Relaxed crystal structures

Sb3O6TeCl (Cm), relaxed in r2SCAN+D3:
{"group": "Cm", "cell": {"a": 15.387, "b": 4.091, "c": 9.292, "beta": 122.25}, "sites": [["Sb", "2a", 0, 0, 0], ["Sb", "2a", -0.001, 0, 0.3787], ["Sb", "2a", 0.313, 0, 0.7224], ["O", "2a", 0.3762, 0, 0.5792], ["O", "2a", 0.4429, 0, 0.3568], ["O", "2a", 0.4511, 0, 0.9367], ["O", "2a", 0.8547, 0, 0.3495], ["O", "2a", 0.8625, 0, 0.7778], ["O", "2a", 0.9366, 0, 0.1354], ["Te", "2a", 0.3144, 0, 0.3441], ["Cl", "2a", 0.6572, 0, 0.3604]]}

BaTeO3 (P21/m), relaxed in r2SCAN+D3:
{"group": "P2_1/m", "cell": {"a": 4.612, "b": 5.898, "c": 7.271, "beta": 111.42}, "sites": [["Ba", "2e", 0.3514, 0.25, 0.6898], ["Te", "2e", 0.0763, 0.25, 0.1485], ["O", "2e", 0.4593, 0.25, 0.114], ["O", "4f", 0.1497, 0.0117, 0.3282]]}

Ba2MgTeO6 (Fm-3m), relaxed in r2SCAN+D3:
{"group": "Fm-3m", "cell": {"a": 8.097}, "sites": [["Ba", "8c", 0.25, 0.25, 0.25], ["Mg", "4b", 0.5, 0.5, 0.5], ["Te", "4a", 0, 0, 0], ["O", "24e", 0.2386, 0, 0]]}

Bi2O2(TeO3) (Cmc21), relaxed in r2SCAN+D3:
{"group": "Cmc2_1", "cell": {"a": 15.286, "b": 5.743, "c": 5.798}, "sites": [["Bi", "8b", 0.1724, 0.2232, 0.25], ["Te", "4a", 0, 0.7474, 0.2237], ["O", "8b", 0.2447, 0.5088, 0.5485], ["O", "8b", 0.0975, 0.8444, 0.4017], ["O", "4a", 0, 0.434, 0.2912]]}

Bi2HfTeO7 (P1), relaxed in r2SCAN+D3:
{"group": "P1", "cell": {"a": 5.589, "b": 5.489, "c": 5.417, "alpha": 96.42, "beta": 88.67, "gamma": 88.1}, "sites": [["Hf", "1a", 0.5, 0.5, 0], ["Te", "1a", 0.0364, 0.8934, 0.0214], ["Bi", "1a", 0.5191, 0.0289, 0.5407], ["Bi", "1a", 0.0167, 0.4451, 0.4903], ["O", "1a", 0.4628, 0.2748, 0.2531], ["O", "1a", 0.2263, 0.7103, 0.2515], ["O", "1a", 0.258, 0.3026, 0.7521], ["O", "1a", 0.3393, 0.7965, 0.8349], ["O", "1a", 0.7335, 0.3025, 0.7506], ["O", "1a", 0.7743, 0.7042, 0.1566], ["O", "1a", 0.8993, 0.7818, 0.7028]]}

Bi2O2(TeO3) (P21), relaxed in r2SCAN+D3:
{"group": "P2_1", "cell": {"a": 5.805, "b": 5.559, "c": 8.095, "beta": 106.5}, "sites": [["Bi", "2a", 0.0372, 0, 0.1581], ["Bi", "2a", 0.4033, 0.016, 0.8412], ["Te", "2a", 0.2399, 0.5006, 0.4672], ["O", "2a", 0.0545, 0.1707, 0.6395], ["O", "2a", 0.2176, 0.7846, 0.9934], ["O", "2a", 0.2519, 0.2792, 0.997], ["O", "2a", 0.2858, 0.6265, 0.6883], ["O", "2a", 0.4181, 0.7347, 0.3876]]}

Li2HfTeO6 (R3), relaxed in r2SCAN+D3:
{"group": "R3", "cell": {"a": 5.126, "c": 13.755}, "sites": [["Te", "3a", 0, 0, 0], ["Hf", "3a", 0, 0, 0.5039], ["Li", "3a", 0, 0, 0.2903], ["Li", "3a", 0, 0, 0.7818], ["O", "9b", 0.0359, 0.3291, 0.0744], ["O", "9b", 0.6395, 0.9531, 0.5808]]}

CdHfTeO6 (R3), relaxed in r2SCAN+D3:
{"group": "R3", "cell": {"a": 5.414, "c": 13.548}, "sites": [["Te", "3a", 0, 0, 0], ["Hf", "3a", 0, 0, 0.4962], ["Cd", "3a", 0, 0, 0.2468], ["O", "9b", 0.0794, 0.3183, 0.08], ["O", "9b", 0.6494, 0.9205, 0.5848]]}

HfTeO5 (P-1), relaxed in r2SCAN+D3:
{"group": "P-1", "cell": {"a": 7.048, "b": 4.816, "c": 5.492, "alpha": 91.08, "beta": 104.2, "gamma": 67.37}, "sites": [["Te", "2i", 0.2914, 0.1111, 0.2764], ["Hf", "2i", 0.2598, 0.6254, 0.7729], ["O", "2i", 0.0363, 0.0724, 0.2617], ["O", "2i", 0.2158, 0.3147, 0.964], ["O", "2i", 0.2109, 0.46, 0.445], ["O", "2i", 0.5866, 0.1184, 0.3807], ["O", "2i", 0.4088, 0.7329, 0.1326]]}

Bi2TeO6 (R-3), relaxed in r2SCAN+D3:
{"group": "R-3", "cell": {"a": 5.942, "c": 13.25}, "sites": [["Bi", "6c", 0, 0, 0.2305], ["Te", "3a", 0, 0, 0], ["O", "18f", 0.0315, 0.2681, 0.0897]]}
